Relaxed crystal structures

Ba3Sn(PF6)8 (Cm), relaxed in HSE06+D3:
{"group": "Im", "cell": {"a": 12.105, "b": 12.113, "c": 11.811, "beta": 91.25}, "sites": [["Sn", "2a", 0.0306, 0, 0.0891], ["Ba", "2a", 0.5174, 0, 0.9058], ["Ba", "2a", 0.0091, 0.5, 0.9091], ["Ba", "2a", 0.5043, 0.5, 0.0788], ["P", "4b", 0.0059, 0.2938, 0.1246], ["P", "4b", 0.496, 0.2032, 0.1248], ["P", "2a", 0.2046, 0, 0.8662], ["P", "2a", 0.8061, 0, 0.8756], ["P", "2a", 0.301, 0.5, 0.8606], ["P", "2a", 0.7084, 0.5, 0.868], ["F", "4b", -0.0029, 0.2792, -0.0111], ["F", "4b", 0.501, 0.2204, -0.0113], ["F", "2a", 0.2089, 0, 1.0078], ["F", "2a", 0.7374, 0, 0.9909], ["F", "2a", 0.2788, 0.5, 0.9963], ["F", "2a", 0.7288, 0.5, 1.0031], ["F", "4b", 0.0178, 0.3118, 0.259], ["F", "4b", 0.4926, 0.1841, 0.259], ["F", "2a", 0.1964, 0, 0.7314], ["F", "2a", 0.874, 0, 0.7591], ["F", "2a", 0.3244, 0.5, 0.7288], ["F", "2a", 0.6854, 0.5, 0.7313], ["F", "4b", 0.0991, 0.1959, 0.1302], ["F", "4b", 0.9136, 0.2018, 0.1416], ["F", "4b", 0.1018, 0.3836, 0.1058], ["F", "4b", 0.9146, 0.3895, 0.1164], ["F", "4b", 0.5897, 0.1103, 0.115], ["F", "4b", 0.4024, 0.1115, 0.1047], ["F", "4b", 0.5898, 0.2971, 0.1417], ["F", "4b", 0.4036, 0.2983, 0.1318], ["F", "4b", 0.1117, 0.0934, 0.8732], ["F", "4b", 0.2998, 0.0923, 0.8672], ["F", "4b", 0.7244, 0.0933, 0.8256], ["F", "4b", 0.8873, 0.093, 0.9269], ["F", "4b", 0.2066, 0.4068, 0.8444], ["F", "4b", 0.3929, 0.4062, 0.8822], ["F", "4b", 0.6161, 0.4065, 0.8815], ["F", "4b", 0.8017, 0.4072, 0.8537]]}

Ba(PF6)2 (P-421m), relaxed in HSE06+D3:
{"group": "P-42_1m", "cell": {"a": 8.623, "c": 5.895}, "sites": [["Ba", "2c", 0, 0.5, 0.1744], ["P", "4e", 0.2967, 0.7967, 0.2571], ["F", "4e", 0.2759, 0.7759, -0.0138], ["F", "4e", 0.3201, 0.8201, 0.525], ["F", "8f", 0.2958, 0.611, 0.2878], ["F", "8f", 0.4814, 0.7953, 0.2217]]}

Ba3Cu(PF6)8 (Amm2), relaxed in HSE06+D3:
{"group": "Amm2", "cell": {"a": 10.945, "b": 12.574, "c": 13.334}, "sites": [["Cu", "2a", 0, 0, 0.1002], ["Ba", "2b", 0.5, 0, -0.0923], ["Ba", "2a", 0, 0, 0.5144], ["Ba", "2b", 0.5, 0, 0.4899], ["P", "4c", 0.2587, 0, 0.0979], ["P", "4c", 0.264, 0, 0.6631], ["P", "4d", 0, 0.2746, 0.8702], ["P", "4e", 0.5, 0.2776, 0.8461], ["F", "4c", 0.2466, 0, -0.0214], ["F", "4c", 0.2515, 0, 0.538], ["F", "4d", 0, 0.2807, 0.9937], ["F", "4e", 0.5, 0.2819, 0.9691], ["F", "4c", 0.2542, 0, 0.2142], ["F", "4c", 0.2822, 0, 0.7811], ["F", "4d", 0, 0.279, 0.7513], ["F", "4e", 0.5, 0.2732, 0.7291], ["F", "8f", 0.1404, 0.09, 0.0986], ["F", "8f", 0.3553, 0.0923, 0.0922], ["F", "8f", 0.1614, 0.0895, 0.6671], ["F", "8f", 0.3685, 0.0896, 0.6501], ["F", "8f", 0.1043, 0.1878, 0.8735], ["F", "8f", 0.1033, 0.37, 0.873], ["F", "8f", 0.3964, 0.1857, 0.853], ["F", "8f", 0.396, 0.3683, 0.8474]]}

Ba(PF6)2 (P-4m2), relaxed in HSE06+D3:
{"group": "P-4m2", "cell": {"a": 5.829, "c": 6.74}, "sites": [["Ba", "1a", 0, 0, 0], ["P", "2g", 0, 0.5, 0.2816], ["F", "2g", 0, 0.5, 0.0343], ["F", "2g", 0, 0.5, 0.5128], ["F", "8l", 0.1943, 0.3033, 0.271]]}

Ba3Ge(PF6)8 (C2), relaxed in HSE06+D3:
{"group": "I2", "cell": {"a": 11.216, "b": 16.173, "c": 10.091, "beta": 104.29}, "sites": [["Ge", "2a", 0, 0.0468, 0], ["Ba", "2a", 0, 0.4729, 0], ["Ba", "4c", 0.2375, 0.2558, 0.6824], ["P", "4c", 0.0547, 0.1626, 0.2827], ["P", "4c", 0.2296, 0.919, 0.0325], ["P", "4c", 0.2657, 0.3599, -0.0054], ["P", "4c", 0.4772, 0.1173, 0.753], ["F", "4c", 0.9651, 0.1709, 0.1269], ["F", "4c", 0.1376, 0.1523, 0.4345], ["F", "4c", 0.0125, 0.2543, 0.3178], ["F", "4c", 0.087, 0.0687, 0.243], ["F", "4c", 0.1649, 0.1978, 0.2311], ["F", "4c", 0.9368, 0.1263, 0.3288], ["F", "4c", 0.1383, 0.8926, 0.8869], ["F", "4c", 0.3151, 0.9459, 0.1736], ["F", "4c", 0.2052, 1.0158, -0.0152], ["F", "4c", 0.2429, 0.8229, 0.0725], ["F", "4c", 0.3431, 0.913, 0.9634], ["F", "4c", 0.109, 0.9263, 0.0956], ["F", "4c", 0.1469, 0.3647, 0.8575], ["F", "4c", 0.3753, 0.3557, 0.1239], ["F", "4c", 0.2511, 0.4587, 0.0102], ["F", "4c", 0.269, 0.2617, -0.0316], ["F", "4c", 0.354, 0.3737, 0.8934], ["F", "4c", 0.1652, 0.3464, 0.0837], ["F", "4c", 0.3758, 0.1216, 0.6032], ["F", "4c", 0.5726, 0.1138, 0.894], ["F", "4c", 0.4869, 0.2167, 0.7452], ["F", "4c", 0.4576, 0.0185, 0.749], ["F", "4c", 0.5829, 0.1063, 0.671], ["F", "4c", 0.3628, 0.1279, 0.8232]]}

Ba3Ag(PF6)8 (Fmm2), relaxed in r2SCAN:
{"group": "Fmm2", "cell": {"a": 21.98, "b": 13.194, "c": 12.26}, "sites": [["Ag", "4a", 0, 0, -0.0942], ["Ba", "4a", 0, 0, 0.4075], ["Ba", "8d", 0.2449, 0, -0.0188], ["P", "8d", 0.1121, 0, 0.1333], ["P", "8d", 0.385, 0, 0.1129], ["P", "8c", 0, 0.2296, 0.8711], ["P", "8b", 0.25, 0.25, 0.8656], ["F", "8d", 0.1205, 0, -0.0015], ["F", "8d", 0.1054, 0, 0.2646], ["F", "16e", 0.0619, 0.0862, 0.1224], ["F", "16e", 0.1655, 0.0851, 0.1395], ["F", "8d", 0.3717, 0, -0.0214], ["F", "8d", 0.398, 0, 0.2401], ["F", "16e", 0.3327, 0.0856, 0.125], ["F", "16e", 0.4356, 0.0859, 0.0911], ["F", "8c", 0, 0.2478, 0.9981], ["F", "8c", 0, 0.2029, 0.7467], ["F", "16e", 0.0525, 0.1371, 0.8905], ["F", "16e", 0.0529, 0.3118, 0.8553], ["F", "8b", 0.25, 0.25, 0.998], ["F", "8b", 0.25, 0.25, 0.7374], ["F", "16e", 0.1962, 0.1646, 0.8687], ["F", "16e", 0.1998, 0.3409, 0.8687]]}

Ba3Sn(PF6)8 (Amm2), relaxed in HSE06+D3:
{"group": "Amm2", "cell": {"a": 11.336, "b": 11.577, "c": 13.751}, "sites": [["Sn", "2a", 0, 0, 0.0052], ["Ba", "2b", 0.5, 0, 0.0087], ["Ba", "2a", 0, 0, 0.4764], ["Ba", "2b", 0.5, 0, 0.4841], ["P", "4c", 0.2419, 0, 0.1471], ["P", "4c", 0.2471, 0, 0.6244], ["P", "4d", 0, 0.2297, 0.8652], ["P", "4e", 0.5, 0.2395, 0.8568], ["F", "4c", 0.2453, 0, 0.0259], ["F", "4c", 0.2504, 0, 0.5021], ["F", "4d", 0, 0.2461, 0.9845], ["F", "4e", 0.5, 0.2456, 0.9781], ["F", "4c", 0.2386, 0, 0.2607], ["F", "4c", 0.244, 0, 0.7374], ["F", "4d", 0, 0.2123, 0.7532], ["F", "4e", 0.5, 0.2343, 0.7436], ["F", "8f", 0.1409, 0.0978, 0.1401], ["F", "8f", 0.3432, 0.0977, 0.1439], ["F", "8f", 0.1465, 0.0977, 0.6165], ["F", "8f", 0.3483, 0.0977, 0.6203], ["F", "8f", 0.0999, 0.1305, 0.8806], ["F", "8f", 0.1003, 0.3278, 0.8599], ["F", "8f", 0.4001, 0.141, 0.8656], ["F", "8f", 0.4001, 0.3389, 0.8587]]}

RaBa3(PF6)8 (Amm2), relaxed in HSE06+D3:
{"group": "Amm2", "cell": {"a": 10.572, "b": 14.046, "c": 11.9}, "sites": [["Ra", "2a", 0, 0, -0.0858], ["Ba", "2b", 0.5, 0, -0.1595], ["Ba", "2a", 0, 0, 0.4279], ["Ba", "2b", 0.5, 0, 0.3598], ["P", "4c", 0.255, 0, 0.1374], ["P", "4c", 0.2517, 0, 0.6327], ["P", "4d", 0, 0.2508, 0.8515], ["P", "4e", 0.5, 0.2494, 0.914], ["F", "4c", 0.358, 0, 0.0369], ["F", "4c", 0.1515, 0, 0.2381], ["F", "8f", 0.1754, 0.0804, 0.0729], ["F", "8f", 0.3346, 0.0802, 0.2024], ["F", "4c", 0.2798, 0, 0.4976], ["F", "4c", 0.2239, 0, 0.7678], ["F", "8f", 0.1458, 0.0798, 0.6136], ["F", "8f", 0.3574, 0.0799, 0.6516], ["F", "4d", 0, 0.2152, 0.9795], ["F", "4d", 0, 0.2859, 0.7258], ["F", "8f", 0.108, 0.1727, 0.8242], ["F", "8f", 0.1077, 0.3293, 0.883], ["F", "4e", 0.5, 0.2277, 1.0435], ["F", "4e", 0.5, 0.2709, 0.7827], ["F", "8f", 0.3918, 0.1684, 0.8942], ["F", "8f", 0.3922, 0.3303, 0.9306]]}

Ba3Hg(PF6)8 (Amm2), relaxed in r2SCAN:
{"group": "Amm2", "cell": {"a": 10.974, "b": 12.167, "c": 13.608}, "sites": [["Hg", "2a", 0, 0, 0.009], ["Ba", "2b", 0.5, 0, 0.0094], ["Ba", "2a", 0, 0, 0.4326], ["Ba", "2b", 0.5, 0, 0.4596], ["P", "4c", 0.2347, 0, 0.1565], ["P", "4c", 0.2392, 0, 0.6011], ["P", "4d", 0, 0.2058, 0.8683], ["P", "4e", 0.5, 0.2286, 0.8585], ["F", "4c", 0.2399, 0, 0.0335], ["F", "4c", 0.2472, 0, 0.4759], ["F", "4d", 0, 0.1857, 0.9931], ["F", "4e", 0.5, 0.2321, 0.9805], ["F", "4c", 0.2282, 0, 0.2734], ["F", "4c", 0.2334, 0, 0.7152], ["F", "4d", 0, 0.2239, 0.7549], ["F", "4e", 0.5, 0.2254, 0.7435], ["F", "8f", 0.1304, 0.093, 0.1495], ["F", "8f", 0.3397, 0.0928, 0.1555], ["F", "8f", 0.1355, 0.0932, 0.5901], ["F", "8f", 0.3446, 0.0933, 0.5983], ["F", "8f", 0.1039, 0.1132, 0.8641], ["F", "8f", 0.1029, 0.2998, 0.886], ["F", "8f", 0.3961, 0.1342, 0.8655], ["F", "8f", 0.3963, 0.3241, 0.8606]]}

Ba3Ag(PF6)8 (Amm2), relaxed in HSE06+D3:
{"group": "Amm2", "cell": {"a": 10.617, "b": 13.606, "c": 11.926}, "sites": [["Ag", "2a", 0, 0, 0.8838], ["Ba", "2b", 0.5, 0, 0.9549], ["Ba", "2a", 0, 0, 0.3982], ["Ba", "2b", 0.5, 0, 0.4402], ["P", "4c", 0.2389, 0, 0.1608], ["P", "4c", 0.2406, 0, 0.6222], ["P", "4d", 0, 0.2229, 0.9024], ["P", "4e", 0.5, 0.2393, 0.8596], ["F", "4c", 0.1284, 0, 0.0699], ["F", "4c", 0.353, 0, 0.2513], ["F", "8f", 0.167, 0.0827, 0.2323], ["F", "8f", 0.3129, 0.0831, 0.0904], ["F", "4c", 0.2379, 0, 0.4807], ["F", "4c", 0.2447, 0, 0.7553], ["F", "8f", 0.1342, 0.0826, 0.6194], ["F", "8f", 0.3486, 0.0824, 0.6145], ["F", "4d", 0, 0.1983, 1.0308], ["F", "4d", 0, 0.2362, 0.7719], ["F", "8f", 0.1083, 0.1321, 0.8851], ["F", "8f", 0.1087, 0.3018, 0.9173], ["F", "4e", 0.5, 0.2088, 0.9907], ["F", "4e", 0.5, 0.2669, 0.7318], ["F", "8f", 0.3928, 0.1561, 0.8394], ["F", "8f", 0.3929, 0.3207, 0.8855]]}

Ba3Au(PF6)8 (Fmm2), relaxed in r2SCAN:
{"group": "Fmm2", "cell": {"a": 26.759, "b": 10.786, "c": 12.131}, "sites": [["Au", "4a", 0, 0, 0.117], ["Ba", "4a", 0, 0, 0.5476], ["Ba", "8d", 0.2464, 0, 0.0437], ["P", "8d", 0.116, 0, 0.127], ["P", "8d", 0.3692, 0, 0.1339], ["P", "8c", 0, 0.2433, 0.8717], ["P", "8b", 0.25, 0.25, 0.8596], ["F", "8d", 0.1174, 0, -0.0028], ["F", "8d", 0.1112, 0, 0.2552], ["F", "16e", 0.069, 0.1063, 0.121], ["F", "16e", 0.1573, 0.108, 0.1303], ["F", "8d", 0.3594, 0, 0.0023], ["F", "8d", 0.3763, 0, 0.2621], ["F", "16e", 0.3255, 0.1064, 0.144], ["F", "16e", 0.4114, 0.1062, 0.1182], ["F", "8c", 0, 0.2463, 1.0087], ["F", "8c", 0, 0.2481, 0.7391], ["F", "16e", 0.0426, 0.1413, 0.8734], ["F", "16e", 0.042, 0.3539, 0.8759], ["F", "8b", 0.25, 0.25, 0.9993], ["F", "8b", 0.25, 0.25, 0.7288], ["F", "16e", 0.2063, 0.1478, 0.8662], ["F", "16e", 0.2095, 0.3602, 0.8646]]}

Ba3Ca(PF6)8 (Fmm2), relaxed in HSE06+D3:
{"group": "Fmm2", "cell": {"a": 22.686, "b": 11.588, "c": 13.468}, "sites": [["Ca", "4a", 0, 0, 1.001], ["Ba", "4a", 0, 0, 0.4725], ["Ba", "8d", 0.2426, 0, 0.9928], ["P", "8d", 0.1148, 0, 0.136], ["P", "8d", 0.3746, 0, 0.1224], ["P", "8c", 0, 0.2273, 0.8662], ["P", "8b", 0.25, 0.25, 0.8495], ["F", "8d", 0.1201, 0, 0.0129], ["F", "8d", 0.1086, 0, 0.2513], ["F", "16e", 0.0638, 0.097, 0.1232], ["F", "16e", 0.1648, 0.0979, 0.1374], ["F", "8d", 0.3708, 0, -0.0011], ["F", "8d", 0.3778, 0, 0.238], ["F", "16e", 0.3237, 0.0977, 0.1215], ["F", "16e", 0.4246, 0.0978, 0.1128], ["F", "8c", 0, 0.2527, 0.9861], ["F", "8c", 0, 0.2014, 0.7529], ["F", "16e", 0.0496, 0.1288, 0.8872], ["F", "16e", 0.0502, 0.3244, 0.8551], ["F", "8b", 0.25, 0.25, 0.9735], ["F", "8b", 0.25, 0.25, 0.7338], ["F", "16e", 0.1968, 0.1579, 0.8551], ["F", "16e", 0.2036, 0.3554, 0.8547]]}

Ba3Ag(PF6)8 (F222), relaxed in r2SCAN:
{"group": "F222", "cell": {"a": 15.047, "b": 15.113, "c": 16.343}, "sites": [["Ag", "4a", 0, 0, 0], ["Ba", "4b", 0, 0, 0.5], ["Ba", "8j", 0.5002, 0.25, 0.25], ["P", "16k", 0.125, 0.1225, 0.1146], ["P", "16k", 0.1371, 0.1164, 0.6329], ["F", "16k", 0.0175, 0.1434, 0.1056], ["F", "16k", 0.0247, 0.1284, 0.6233], ["F", "16k", 0.0993, 0.0148, 0.0937], ["F", "16k", 0.1051, 0.1012, 0.2103], ["F", "16k", 0.12, 0.0108, 0.6276], ["F", "16k", 0.1205, 0.113, 0.7309], ["F", "16k", 0.1355, 0.1393, 0.0196], ["F", "16k", 0.1411, 0.12, 0.5342], ["F", "16k", 0.1412, 0.225, 0.1371], ["F", "16k", 0.142, 0.2229, 0.6382], ["F", "16k", 0.2247, 0.0964, 0.1252], ["F", "16k", 0.2395, 0.1051, 0.6418]]}

Ba3Pd(PF6)8 (Amm2), relaxed in HSE06+D3:
{"group": "Amm2", "cell": {"a": 11.01, "b": 12.686, "c": 13.219}, "sites": [["Pd", "2a", 0, 0, 0.1053], ["Ba", "2b", 0.5, 0, -0.093], ["Ba", "2a", 0, 0, 0.5162], ["Ba", "2b", 0.5, 0, 0.4925], ["P", "4c", 0.265, 0, 0.1048], ["P", "4c", 0.2639, 0, 0.6662], ["P", "4d", 0, 0.2735, 0.8754], ["P", "4e", 0.5, 0.2767, 0.8515], ["F", "4c", 0.2528, 0, -0.0153], ["F", "4c", 0.2588, 0, 0.2219], ["F", "8f", 0.1476, 0.0908, 0.105], ["F", "8f", 0.3605, 0.0915, 0.0995], ["F", "4c", 0.252, 0, 0.5403], ["F", "4c", 0.2819, 0, 0.7854], ["F", "8f", 0.1621, 0.0888, 0.6703], ["F", "8f", 0.3682, 0.0887, 0.6537], ["F", "4d", 0, 0.2823, -0.0002], ["F", "4d", 0, 0.275, 0.7555], ["F", "8f", 0.1038, 0.1876, 0.8805], ["F", "8f", 0.1027, 0.3682, 0.8763], ["F", "4e", 0.5, 0.2831, 0.9752], ["F", "4e", 0.5, 0.2703, 0.7335], ["F", "8f", 0.397, 0.1857, 0.8596], ["F", "8f", 0.3966, 0.3667, 0.8513]]}
